Relaxed structures from a DFT study of Zn on In's site at the antiphase boundary on (110) in InAs (F-43m)

They can include metastable forms and reference structures, such as a clean host or a free molecule. Learned potentials proposed many of the starting structures, and made any amorphous part.

A guest at one site (As64In63Zn, charge -1), relaxed in r2SCAN:
128
Lattice="8.6396 -6.1091 0 8.6396 6.1091 0 0 0 34.6394" pbc="T T T"
As 4.323 -1.243 1.032
As 8.64 -1.247 1.028
As 12.958 -1.243 1.032
As 8.64 4.865 1.036
In 6.48 -2.777 1.115
In 10.801 -2.777 1.115
In 6.481 3.337 1.111
In 10.799 3.337 1.111
In 8.64 -5.857 3.228
In 4.324 0.291 3.197
In 8.64 0.283 3.192
In 12.956 0.291 3.197
As 6.486 -4.305 3.269
As 10.794 -4.305 3.269
As 6.487 1.822 3.276
As 10.793 1.822 3.276
As 8.64 -1.25 5.329
As 4.327 -1.242 5.334
As 12.953 -1.242 5.334
In 6.518 3.406 5.433
In 10.762 3.406 5.433
In 6.478 -2.781 5.464
In 10.802 -2.781 5.464
As 8.64 4.967 5.453
Zn 8.64 -5.877 7.507
As 6.589 -4.47 7.545
As 10.692 -4.471 7.545
As 6.464 1.718 7.534
As 10.817 1.718 7.534
In 4.277 0.165 7.58
In 8.64 0.152 7.575
In 13.004 0.165 7.58
In 8.64 4.594 9.428
In 4.314 -1.697 9.631
In 8.64 -1.685 9.649
In 12.965 -1.697 9.631
As 6.484 -3.264 9.681
As 10.795 -3.265 9.682
As 6.525 2.896 9.685
As 10.755 2.896 9.685
In 2.14 1.203 11.81
In 6.478 1.23 11.792
In 10.802 1.23 11.792
In 15.14 1.203 11.81
As 4.321 -0.3 11.894
As 8.64 -0.293 11.907
As 12.959 -0.3 11.894
As 8.64 5.774 11.852
As 6.48 -3.343 13.976
As 10.801 -3.343 13.976
In 4.321 -1.81 14.047
In 12.959 -1.81 14.047
As 6.48 2.77 13.974
As 10.8 2.77 13.974
In 8.64 4.303 14.029
In 8.64 -1.814 14.052
In 2.159 1.243 16.136
In 6.48 1.246 16.133
In 10.801 1.246 16.133
In 15.122 1.243 16.136
As 4.321 -0.285 16.215
As 8.64 -0.284 16.216
As 12.96 -0.285 16.214
As 8.64 5.821 16.207
As 6.481 -3.341 18.313
As 10.8 -3.341 18.313
As 6.481 2.768 18.311
As 10.8 2.768 18.311
In 4.321 -1.81 18.374
In 8.64 -1.81 18.375
In 12.96 -1.81 18.374
In 8.64 4.3 18.369
In 2.161 1.24 20.461
In 6.481 1.241 20.461
In 10.8 1.241 20.461
In 15.12 1.24 20.461
As 4.321 -0.289 20.552
As 8.64 -0.288 20.553
As 12.96 -0.289 20.552
As 8.64 5.82 20.551
As 6.481 -3.364 22.63
As 10.8 -3.363 22.63
As 6.481 2.746 22.63
As 10.8 2.746 22.63
In 4.321 -1.841 22.709
In 8.64 -1.841 22.71
In 12.96 -1.841 22.709
In 8.64 4.268 22.708
As 4.321 -0.2 24.852
As 8.64 -0.2 24.852
As 12.96 -0.2 24.852
In 2.16 1.383 24.898
In 6.481 1.383 24.898
In 10.8 1.383 24.898
In 15.12 1.383 24.898
As 8.64 5.909 24.851
In 6.481 -2.913 26.988
In 10.8 -2.913 26.988
As 4.321 -1.33 27.033
As 8.64 -1.33 27.033
As 12.96 -1.33 27.033
In 6.481 3.196 26.988
In 10.8 3.197 26.988
As 8.64 4.779 27.034
In 8.64 -5.799 29.179
In 4.32 0.311 29.177
In 8.64 0.311 29.177
In 12.96 0.311 29.177
As 6.481 -4.276 29.256
As 10.8 -4.276 29.255
As 6.481 1.833 29.255
As 10.8 1.833 29.255
As 4.321 -1.242 31.332
As 8.64 -1.241 31.332
As 12.96 -1.242 31.332
As 8.64 4.868 31.335
In 6.481 -2.771 31.425
In 10.8 -2.771 31.425
In 6.481 3.339 31.425
In 10.8 3.339 31.425
In 8.64 -5.828 33.517
In 4.32 0.279 33.512
In 8.64 0.281 33.512
In 12.96 0.279 33.512
As 6.48 -4.298 33.573
As 10.8 -4.298 33.573
As 6.479 1.811 33.573
As 10.801 1.811 33.573

A guest at one site (As64In63Zn, charge -1), relaxed in r2SCAN:
128
Lattice="8.6396 -6.1091 0 8.6396 6.1091 0 0 0 34.6394" pbc="T T T"
As 8.644 -1.252 1.038
As 12.957 -1.252 1.037
As 4.317 -1.238 1.039
As 8.644 4.871 1.039
In 6.478 -2.771 1.119
In 6.484 3.338 1.119
In 10.801 3.338 1.108
In 10.801 -2.796 1.165
In 8.686 -5.782 3.185
In 4.275 0.327 3.185
In 8.638 0.255 3.222
In 12.962 0.255 3.222
As 6.478 -4.313 3.267
As 6.482 1.796 3.266
As 10.8 1.794 3.253
As 10.8 -4.221 3.383
As 8.765 -1.319 5.314
As 12.837 -1.319 5.314
As 4.334 -1.232 5.312
As 8.628 4.877 5.312
In 6.532 -2.708 5.397
Zn 10.801 -2.727 5.392
In 6.43 3.401 5.397
In 10.801 3.371 5.394
As 10.8 -4.277 7.411
In 8.701 -5.912 7.539
As 6.485 -4.396 7.508
In 8.635 0.126 7.509
In 12.964 0.126 7.509
In 4.258 0.197 7.54
As 6.475 1.713 7.509
As 10.8 1.71 7.52
In 4.316 -1.654 9.604
In 8.647 -1.667 9.617
In 12.954 -1.667 9.617
In 8.646 4.456 9.604
As 10.8 -3.254 9.652
As 6.475 -3.242 9.676
As 6.486 2.867 9.676
As 10.8 2.863 9.686
In 2.161 1.22 11.785
In 6.482 1.221 11.801
In 10.8 1.214 11.807
In 15.118 1.22 11.802
As 4.322 -0.302 11.894
As 8.639 -0.306 11.899
As 12.961 -0.306 11.899
As 8.639 5.807 11.894
As 6.48 -3.341 13.977
As 10.8 -3.345 13.968
As 6.481 2.768 13.977
As 10.8 2.77 13.977
In 4.321 -1.809 14.05
In 8.642 -1.813 14.054
In 12.958 -1.813 14.054
In 8.639 4.3 14.05
In 2.161 1.246 16.135
In 6.481 1.246 16.14
In 10.8 1.247 16.14
In 15.119 1.246 16.14
As 4.321 -0.284 16.217
As 8.641 -0.285 16.218
As 12.959 -0.285 16.218
As 8.64 5.825 16.217
As 6.48 -3.34 18.315
As 10.8 -3.341 18.313
As 6.48 2.769 18.315
As 10.8 2.77 18.316
In 4.321 -1.808 18.38
In 8.641 -1.809 18.381
In 12.96 -1.809 18.381
In 8.64 4.301 18.38
In 2.161 1.241 20.467
In 6.481 1.241 20.467
In 10.8 1.241 20.468
In 15.12 1.241 20.467
As 4.321 -0.288 20.557
As 8.641 -0.289 20.557
As 12.96 -0.289 20.557
As 8.64 5.821 20.557
As 6.48 -3.363 22.635
As 10.8 -3.364 22.635
As 6.481 2.746 22.635
As 10.8 2.746 22.635
In 4.321 -1.841 22.717
In 8.641 -1.841 22.717
In 12.96 -1.841 22.717
In 8.641 4.268 22.717
As 4.321 -0.2 24.857
As 8.641 -0.201 24.857
As 12.96 -0.201 24.857
In 2.161 1.384 24.908
In 6.481 1.383 24.906
In 10.8 1.383 24.906
In 15.12 1.383 24.906
As 8.64 5.909 24.857
In 6.48 -2.913 26.997
In 10.8 -2.914 27.001
As 4.32 -1.33 27.038
As 8.64 -1.331 27.039
As 12.96 -1.331 27.039
In 6.481 3.196 26.997
In 10.8 3.196 26.997
As 8.641 4.779 27.039
In 8.641 -5.799 29.186
In 4.32 0.31 29.186
In 8.641 0.308 29.186
In 12.96 0.308 29.186
As 6.48 -4.278 29.261
As 10.8 -4.276 29.267
As 6.481 1.831 29.261
As 10.8 1.831 29.261
As 4.32 -1.243 31.339
As 8.64 -1.245 31.339
As 12.961 -1.245 31.339
As 8.641 4.867 31.338
In 6.48 -2.773 31.434
In 10.8 -2.773 31.445
In 6.482 3.336 31.434
In 10.8 3.337 31.432
In 8.644 -5.827 33.52
In 4.317 0.282 33.52
In 8.639 0.274 33.524
In 12.961 0.274 33.524
As 6.479 -4.3 33.579
As 10.8 -4.294 33.596
As 6.483 1.809 33.579
As 10.8 1.805 33.575

A guest at one site (As64In63Zn, charge -1), relaxed in r2SCAN:
128
Lattice="8.6396 -6.1091 0 8.6396 6.1091 0 0 0 34.6394" pbc="T T T"
As 4.326 -1.252 1.033
As 8.64 -1.255 1.018
As 12.955 -1.252 1.033
In 6.482 -2.796 1.14
In 10.799 -2.796 1.14
In 6.525 3.39 1.106
In 10.756 3.39 1.106
As 8.64 4.959 1.148
Zn 8.641 -5.808 3.155
As 6.604 -4.387 3.24
As 10.677 -4.387 3.24
In 4.274 0.329 3.159
In 8.641 0.299 3.156
In 13.007 0.329 3.158
As 6.471 1.816 3.243
As 10.81 1.816 3.242
As 8.64 4.978 5.175
In 6.48 -2.77 5.327
In 10.8 -2.77 5.327
As 4.324 -1.236 5.289
As 8.64 -1.236 5.301
As 12.955 -1.236 5.289
In 6.528 3.419 5.366
In 10.752 3.418 5.366
In 8.64 -5.987 7.487
As 6.485 -4.39 7.502
As 10.796 -4.391 7.502
In 4.327 0.152 7.532
In 8.64 0.155 7.542
In 12.954 0.152 7.531
As 6.484 1.74 7.501
As 10.796 1.739 7.501
In 4.324 -1.668 9.62
In 8.64 -1.674 9.621
In 12.956 -1.668 9.619
In 8.64 4.449 9.606
As 6.48 -3.256 9.68
As 10.8 -3.256 9.68
As 6.481 2.862 9.686
As 10.799 2.863 9.685
In 2.16 1.211 11.809
In 6.48 1.212 11.809
In 10.8 1.212 11.808
In 15.12 1.211 11.809
As 4.321 -0.311 11.903
As 8.64 -0.311 11.901
As 12.959 -0.311 11.902
As 8.64 5.798 11.895
As 6.481 -3.348 13.981
As 10.8 -3.348 13.981
As 6.481 2.762 13.98
As 10.8 2.762 13.981
In 4.321 -1.818 14.06
In 8.64 -1.817 14.06
In 12.96 -1.818 14.06
In 8.64 4.292 14.055
In 2.16 1.24 16.147
In 6.481 1.24 16.147
In 10.8 1.24 16.147
In 15.12 1.24 16.147
As 4.321 -0.291 16.223
As 8.64 -0.291 16.223
As 12.96 -0.291 16.222
As 8.64 5.817 16.22
As 6.481 -3.346 18.32
As 10.8 -3.346 18.32
As 6.481 2.764 18.32
As 10.8 2.764 18.32
In 4.321 -1.814 18.388
In 8.641 -1.815 18.388
In 12.96 -1.814 18.388
In 8.641 4.295 18.386
In 2.161 1.237 20.475
In 6.481 1.237 20.475
In 10.8 1.237 20.475
In 15.12 1.237 20.475
As 4.321 -0.293 20.562
As 8.641 -0.293 20.562
As 12.96 -0.293 20.562
As 8.641 5.816 20.561
As 6.481 -3.367 22.64
As 10.8 -3.366 22.64
As 6.481 2.743 22.64
As 10.801 2.743 22.64
In 4.321 -1.844 22.725
In 8.641 -1.844 22.725
In 12.96 -1.844 22.725
In 8.641 4.266 22.726
As 4.321 -0.2 24.861
As 8.641 -0.2 24.861
As 12.96 -0.2 24.861
In 2.161 1.383 24.915
In 6.481 1.384 24.915
In 10.801 1.384 24.915
In 15.121 1.383 24.915
As 8.641 5.909 24.863
In 6.481 -2.911 27.005
In 10.801 -2.912 27.005
As 4.321 -1.329 27.043
As 8.641 -1.329 27.043
As 12.96 -1.329 27.043
In 6.481 3.198 27.005
In 10.8 3.198 27.005
As 8.641 4.781 27.047
In 8.641 -5.798 29.202
In 4.321 0.312 29.194
In 8.641 0.313 29.192
In 12.96 0.312 29.194
As 6.481 -4.275 29.267
As 10.801 -4.275 29.267
As 6.481 1.835 29.267
As 10.801 1.835 29.267
As 4.323 -1.238 31.345
As 8.641 -1.242 31.34
As 12.959 -1.238 31.345
In 6.48 -2.771 31.443
In 10.802 -2.771 31.443
In 6.483 3.345 31.439
In 10.798 3.345 31.439
As 8.641 4.875 31.357
In 4.325 0.29 33.528
In 8.641 0.291 33.516
In 12.956 0.29 33.528
In 8.64 -5.848 33.568
As 6.484 -4.3 33.583
As 10.797 -4.3 33.583
As 6.485 1.825 33.587
As 10.797 1.824 33.587

A guest at one site (As64In63Zn, charge -1), relaxed in r2SCAN:
128
Lattice="8.6396 -6.1091 0 8.6396 6.1091 0 0 0 34.6394" pbc="T T T"
As 8.764 -1.333 1.007
As 12.837 -1.333 1.007
As 4.331 -1.241 1.007
As 8.63 4.868 1.007
Zn 10.801 -2.758 1.072
In 6.529 -2.729 1.074
In 10.8 3.35 1.076
In 6.432 3.38 1.074
In 8.685 -5.772 3.127
As 10.8 -4.204 3.101
In 4.276 0.337 3.127
In 8.641 0.261 3.091
In 12.96 0.261 3.091
As 6.475 -4.307 3.216
As 6.485 1.802 3.216
As 10.8 1.799 3.23
In 10.8 -2.763 5.311
As 4.317 -1.211 5.279
As 8.644 -1.225 5.284
As 12.957 -1.225 5.284
As 8.644 4.898 5.279
In 6.477 -2.736 5.351
In 6.484 3.373 5.351
In 10.8 3.374 5.361
In 8.644 -5.96 7.538
As 6.48 -4.381 7.506
As 10.8 -4.378 7.496
In 4.317 0.15 7.538
In 8.639 0.145 7.536
In 12.961 0.145 7.536
As 6.481 1.728 7.506
As 10.8 1.726 7.509
In 4.321 -1.667 9.627
In 8.641 -1.669 9.627
In 12.96 -1.668 9.627
In 8.64 4.442 9.627
As 6.48 -3.251 9.688
As 10.8 -3.252 9.681
As 6.481 2.858 9.688
As 10.8 2.858 9.689
In 2.161 1.214 11.814
In 6.481 1.213 11.817
In 10.8 1.213 11.818
In 15.12 1.213 11.817
As 4.32 -0.309 11.907
As 8.64 -0.31 11.907
As 12.96 -0.31 11.907
As 8.64 5.8 11.907
As 6.48 -3.345 13.986
As 10.8 -3.346 13.985
As 6.481 2.764 13.986
As 10.8 2.764 13.987
In 4.321 -1.815 14.068
In 8.64 -1.816 14.068
In 12.96 -1.816 14.068
In 8.64 4.294 14.068
As 4.32 -0.289 16.228
As 8.64 -0.289 16.228
As 12.96 -0.289 16.228
In 2.161 1.243 16.155
In 6.481 1.242 16.155
In 10.8 1.242 16.155
In 15.12 1.242 16.155
As 8.64 5.821 16.228
As 6.48 -3.343 18.326
As 10.8 -3.344 18.326
As 6.481 2.766 18.326
As 10.8 2.766 18.326
In 4.32 -1.812 18.396
In 8.64 -1.812 18.396
In 12.96 -1.812 18.396
In 8.64 4.297 18.396
In 2.161 1.239 20.484
In 6.481 1.239 20.483
In 10.8 1.239 20.483
In 15.12 1.239 20.483
As 4.32 -0.291 20.567
As 8.64 -0.291 20.567
As 12.96 -0.291 20.567
As 8.64 5.818 20.567
As 6.48 -3.364 22.646
As 10.8 -3.365 22.648
As 6.481 2.745 22.646
As 10.8 2.745 22.646
In 4.32 -1.842 22.733
In 8.641 -1.842 22.733
In 12.96 -1.842 22.733
In 8.641 4.267 22.733
As 4.32 -0.198 24.866
As 8.641 -0.199 24.866
As 12.96 -0.199 24.866
In 2.161 1.386 24.927
In 6.481 1.385 24.923
In 10.8 1.385 24.923
In 15.119 1.385 24.923
As 8.641 5.911 24.866
In 6.48 -2.91 27.013
In 10.8 -2.91 27.021
As 4.321 -1.327 27.048
As 8.64 -1.329 27.048
As 12.961 -1.329 27.049
In 6.481 3.199 27.013
In 10.8 3.2 27.012
As 8.64 4.782 27.048
In 8.643 -5.793 29.199
In 4.318 0.316 29.199
In 8.639 0.308 29.205
In 12.962 0.308 29.205
As 6.479 -4.275 29.272
As 10.8 -4.269 29.284
As 6.483 1.835 29.272
As 10.8 1.83 29.268
As 4.317 -1.231 31.35
As 8.645 -1.247 31.348
As 12.956 -1.247 31.348
As 8.644 4.878 31.35
In 6.477 -2.762 31.446
In 6.484 3.347 31.446
In 10.8 3.346 31.435
In 10.8 -2.79 31.486
In 8.686 -5.778 33.512
In 4.274 0.331 33.512
In 8.639 0.257 33.55
In 12.961 0.257 33.55
As 6.477 -4.309 33.577
As 6.484 1.8 33.577
As 10.8 1.799 33.565
As 10.8 -4.213 33.689
